Relaxed structures: Ni2SnSb

Films of Ni2SnSb were cut with (001) or (100) faces. Each has the bulk's composition, and bare surfaces. Indices refer to the conventional cell of the ordered crystal (Pmmn). The in-plane lattice was held at the bulk's, and all atoms relaxed.

Ni2SnSb (Pmmn), relaxed in PBEsol:
{"group": "Pmmn", "origin": 2, "cell": {"a": 3.928, "b": 5.019, "c": 6.79}, "sites": [["Ni", "4e", 0.25, 0.5013, 0.7567], ["Sb", "2b", 0.25, 0.75, 0.0879], ["Sn", "2a", 0.25, 0.25, 0.4201]]}

The (001) surface of Ni2SnSb (Pmmn), 13.5 Å film, relaxed in r2SCAN:
16
Lattice="3.9468 0 0 0 5.0514 0 0 0 25.384" pbc="T T F"
Sn 0 0 6.552
Ni 1.973 1.23 7.726
Ni 1.973 3.822 7.726
Sb 0 2.526 8.612
Sb 1.973 0 9.936
Ni 0 1.291 10.943
Ni 0 3.761 10.943
Sn 1.973 2.526 12.169
Sn 0 0 13.215
Ni 1.973 1.235 14.441
Ni 1.973 3.816 14.441
Sb 0 2.526 15.448
Sb 1.973 0 16.772
Ni 0 1.296 17.658
Ni 0 3.755 17.658
Sn 1.973 2.526 18.832

The (001) surface of Ni2SnSb (Pmmn), 13.5 Å film, relaxed in PBEsol:
16
Lattice="3.9276 0 0 0 5.0193 0 0 0 25.384" pbc="T T F"
Sn 0 0 6.567
Ni 1.964 1.231 7.723
Ni 1.964 3.789 7.723
Sb 0 2.51 8.645
Sb 1.964 0 9.928
Ni 0 1.279 10.95
Ni 0 3.74 10.95
Sn 1.964 2.51 12.169
Sn 0 0 13.215
Ni 1.964 1.23 14.434
Ni 1.964 3.789 14.434
Sb 0 2.51 15.456
Sb 1.964 0 16.739
Ni 0 1.279 17.661
Ni 0 3.74 17.661
Sn 1.964 2.51 18.817

The (100) surface of Ni2SnSb (Pmmn), 11.9 Å film, relaxed in r2SCAN:
24
Lattice="5.0514 0 0 0 6.8209 0 0 0 22.8753" pbc="T T F"
Sb 0 6.264 6.425
Sn 2.526 3.854 6.6
Ni 1.255 1.626 6.684
Ni 3.796 1.626 6.684
Ni 1.254 5.166 8.449
Ni 3.797 5.166 8.449
Sb 2.526 0.548 8.497
Sn 0 2.881 8.498
Sn 2.526 3.954 10.422
Sb 0 6.214 10.446
Ni 1.249 1.656 10.46
Ni 3.803 1.656 10.46
Sb 2.526 0.607 12.429
Ni 1.277 5.165 12.416
Ni 3.774 5.165 12.416
Sn 0 2.866 12.453
Ni 1.271 1.655 14.426
Ni 3.78 1.655 14.426
Sn 2.526 3.94 14.377
Sb 0 6.273 14.379
Ni 1.27 5.195 16.191
Ni 3.781 5.195 16.191
Sn 0 2.967 16.275
Sb 2.526 0.557 16.45

The (100) surface of Ni2SnSb (Pmmn), 11.9 Å film, relaxed in PBEsol:
24
Lattice="5.0193 0 0 0 6.7905 0 0 0 22.8753" pbc="T T F"
Sb 0 6.237 6.46
Sn 2.51 3.85 6.614
Ni 1.247 1.629 6.685
Ni 3.772 1.629 6.685
Sb 2.51 0.554 8.505
Sn 0 2.867 8.511
Ni 1.247 5.146 8.467
Ni 3.772 5.146 8.467
Sn 2.51 3.94 10.429
Ni 1.242 1.65 10.462
Ni 3.777 1.65 10.462
Sb 0 6.189 10.454
Sb 2.51 0.602 12.421
Sn 0 2.851 12.446
Ni 1.268 5.14 12.413
Ni 3.752 5.14 12.413
Ni 1.262 1.645 14.408
Ni 3.757 1.645 14.408
Sn 2.51 3.923 14.364
Sb 0 6.237 14.37
Ni 1.262 5.162 16.191
Ni 3.757 5.162 16.191
Sn 0 2.941 16.261
Sb 2.51 0.554 16.415
